Relaxed surfaces of NiTa2O6 (P42/mnm)

Miller indices refer to the conventional cell with roughly a = 4.7 Å, c = 9.2 Å. A slab's termination, or an adsorbate's site, needn't be the most stable one. Unless it was free, the lattice is the bulk crystal's, which may come from another functional.

A (110) slab with OH added as an adsorbate (HNi12O73Ta24, net moment 1 μB), relaxed in HSE06+D4 with the first 66 atoms held:
110
Lattice="9.0847 0 0 0 13.369 0 0 0 24.2936" pbc="T T F"
O 4.542 3.336 6.248
O 4.542 10.021 6.248
O 1.552 3.335 6.284
O 7.533 3.335 6.284
O 1.552 10.019 6.284
O 7.533 10.019 6.284
O 0 1.223 7.393
O 2.95 1.264 7.382
O 6.134 1.264 7.382
Ta 2.989 3.335 7.38
Ta 6.096 3.335 7.38
O 0 5.448 7.397
O 2.948 5.405 7.387
O 6.137 5.405 7.387
O 0 7.907 7.393
O 2.95 7.948 7.382
O 6.134 7.948 7.382
Ta 2.989 10.019 7.38
Ta 6.096 10.019 7.38
O 0 12.133 7.397
O 2.948 12.09 7.387
O 6.137 12.09 7.387
Ni 0 3.335 7.487
Ni 0 10.019 7.487
Ni 4.542 6.675 7.597
Ni 4.542 13.36 7.597
Ta 1.54 6.679 7.703
Ta 7.544 6.679 7.703
Ta 1.54 13.363 7.703
Ta 7.544 13.363 7.703
O 4.542 3.334 8.838
O 4.542 10.018 8.838
O 1.64 3.334 8.941
O 7.444 3.334 8.941
O 1.64 10.018 8.941
O 7.444 10.018 8.941
O 1.531 0.002 9.557
O 4.542 0.001 9.611
O 7.554 0.002 9.557
O 1.531 6.686 9.557
O 4.542 6.685 9.611
O 7.554 6.686 9.557
Ni 0 -0.001 10.896
Ta 3.061 -0.001 10.897
Ta 6.024 -0.001 10.897
O 2.948 1.927 10.902
O 6.137 1.927 10.902
O 0 2.051 10.901
Ta 1.532 3.342 10.897
Ni 4.542 3.342 10.897
Ta 7.553 3.342 10.897
O 0 4.632 10.892
O 2.948 4.756 10.892
O 6.137 4.756 10.892
Ni 0 6.684 10.896
Ta 3.061 6.684 10.897
Ta 6.024 6.684 10.897
O 2.948 8.612 10.902
O 6.137 8.612 10.902
O 0 8.736 10.901
Ta 1.532 10.026 10.897
Ni 4.542 10.026 10.897
Ta 7.553 10.026 10.897
O 0 11.317 10.892
O 2.948 11.441 10.892
O 6.137 11.441 10.892
O 1.554 6.683 12.236
O 4.544 6.7 12.17
O 7.538 6.687 12.236
O 4.576 13.331 12.155
O 7.541 13.327 12.184
O 1.627 13.363 12.247
O 1.652 3.426 12.834
O 7.45 3.386 12.836
O 4.585 3.397 12.943
O 1.559 9.991 12.903
O 7.55 10.01 12.905
O 4.572 9.985 13.063
Ta 7.621 0.017 14.02
O 9.052 1.258 14.145
Ta 1.557 6.661 14.085
Ta 7.559 6.681 14.086
Ni 0.022 10.027 14.148
Ni 4.595 13.352 14.147
O 3.075 1.296 14.156
Ni 4.559 6.68 14.228
Ta 1.604 0.016 14.311
Ni 0.031 3.335 14.263
Ta 3.035 3.287 14.344
O 0.019 7.906 14.339
O 3.012 12.034 14.339
O 0.003 12.134 14.266
O 6.166 1.258 14.353
Ta 6.123 3.312 14.392
O 2.948 5.407 14.416
O 6.17 5.417 14.419
O 0.017 5.477 14.427
O 2.934 7.972 14.436
O 6.189 7.982 14.441
Ta 3.018 10.041 14.422
Ta 6.115 10.065 14.438
O 6.172 12.064 14.401
O 1.418 10.043 15.362
O 7.715 10.026 15.374
O 1.611 3.21 15.47
O 4.565 3.33 15.508
O 7.557 3.323 15.48
O 4.561 10.017 15.577
O 1.51 0.35 16.159
H 1.469 1.241 16.532
